Relaxed structures: Zn0.875Mg0.125Te/ZnSe0.125Te0.875 on ZnTe(001)

Each layer is strained to the substrate's lattice, and an alloy is one quasirandom cell.

A superlattice of the two layers (Mg3Se4Te44Zn45), relaxed in r2SCAN:
96
Lattice="8.6083 0 0 0 8.6083 0 0 0 36.4566" pbc="T T T"
Mg 4.289 4.145 0.656
Zn 4.29 0.081 0.754
Zn 0.021 4.285 0.796
Zn 8.588 8.604 0.843
Te 2.16 0.008 2.324
Te 6.42 0.018 2.333
Te 6.489 4.291 2.336
Te 2.128 4.299 2.355
Zn 2.144 2.149 3.851
Zn 6.464 2.157 3.885
Zn 2.16 6.462 3.862
Zn 6.449 6.456 3.852
Te 0.018 2.148 5.39
Te 4.287 2.155 5.384
Te 0.002 6.46 5.389
Te 4.304 6.453 5.407
Zn 0.025 0.012 6.914
Zn 4.282 0.019 6.923
Zn 0.024 4.293 6.918
Zn 4.284 4.286 6.929
Te 6.468 0.066 8.403
Te 6.462 4.243 8.422
Te 2.15 4.307 8.497
Te 2.142 8.607 8.484
Zn 2.146 2.147 10.031
Zn 6.473 2.144 10.014
Zn 2.145 6.463 10.038
Mg 6.483 6.471 10.027
Te 4.315 2.102 11.536
Te 0.001 2.16 11.593
Te 4.25 6.524 11.606
Te 0.073 6.453 11.675
Zn 0.027 0.027 13.162
Zn 4.287 0.028 13.165
Zn 0.021 4.283 13.183
Mg 4.326 4.298 13.196
Te 2.154 0.029 14.717
Te 6.466 0.009 14.684
Te 2.099 4.307 14.792
Te 6.549 4.311 14.814
Zn 6.475 2.109 16.282
Zn 2.148 2.151 16.282
Zn 2.132 6.49 16.265
Zn 6.505 6.515 16.289
Te 0.018 2.118 17.817
Te 4.301 2.143 17.784
Te 4.303 6.503 17.768
Te 0.029 6.499 17.854
Zn 4.309 4.331 19.247
Zn 0.019 4.284 19.302
Zn 0.097 0.029 19.418
Zn 4.216 0.013 19.352
Se 2.182 0.036 20.809
Te 6.434 0.027 20.806
Te 2.186 4.306 20.795
Te 6.442 4.286 20.791
Zn 2.158 6.57 22.193
Zn 2.252 2.082 22.26
Zn 6.452 6.459 22.259
Zn 6.345 2.154 22.358
Te 0.015 2.143 23.721
Se 4.278 2.139 23.746
Te 0.016 6.475 23.737
Te 4.287 6.475 23.742
Zn 4.291 0.093 25.184
Zn 4.284 4.216 25.152
Zn 0.016 4.294 25.232
Zn 8.591 0.016 25.256
Te 2.156 0.015 26.734
Te 6.427 0.013 26.739
Te 2.17 4.285 26.729
Te 6.437 4.29 26.723
Zn 2.159 6.452 28.229
Zn 6.451 2.148 28.271
Zn 2.154 2.151 28.264
Zn 6.448 6.458 28.262
Te 0.011 2.139 29.777
Te 4.289 2.125 29.791
Te 0.015 6.459 29.781
Te 4.285 6.454 29.781
Zn 0.091 0.012 31.33
Zn 0.002 4.283 31.288
Zn 4.287 4.292 31.275
Zn 4.21 8.586 31.333
Te 6.455 8.603 32.749
Se 2.149 0.008 32.754
Te 2.154 4.288 32.805
Te 6.436 4.263 32.798
Zn 2.195 2.032 34.228
Zn 6.46 6.456 34.247
Zn 2.143 6.571 34.178
Zn 6.356 2.095 34.324
Se 4.256 2.029 35.661
Te 8.606 2.117 35.745
Te 4.282 6.53 35.702
Te 0.012 6.468 35.75
